Relaxed crystal structures

BaGa2Sb2O7 (R32), relaxed in r2SCAN:
{"group": "R32", "cell": {"a": 5.519, "c": 24.686}, "sites": [["Ba", "3a", 0, 0, 0], ["Ga", "6c", 0, 0, 0.4275], ["Sb", "6c", 0, 0, 0.2225], ["O", "3b", 0, 0, 0.5], ["O", "18f", 0.009, 0.6053, 0.9324]]}

BaMn2SbO6 (P1), relaxed in r2SCAN:
{"group": "P1", "cell": {"a": 5.422, "b": 5.51, "c": 5.595, "alpha": 63.09, "beta": 61.38, "gamma": 89.92}, "sites": [["Ba", "1a", 0, 0, 0], ["Mn", "1a", 0.5453, 0.6154, 0.9084], ["Mn", "1a", 0.7527, 0.2495, 0.492], ["Sb", "1a", 0.25, 0.7273, 0.5087], ["O", "1a", 0.126, 0.5026, 0.9639], ["O", "1a", 0.4463, 0.9284, 0.0488], ["O", "1a", 0.5081, 0.4749, 0.4083], ["O", "1a", 0.5413, 0.9638, 0.4962], ["O", "1a", 0.8922, 0.4795, 0.6098], ["O", "1a", 0.9831, 0.9763, 0.5577]]}
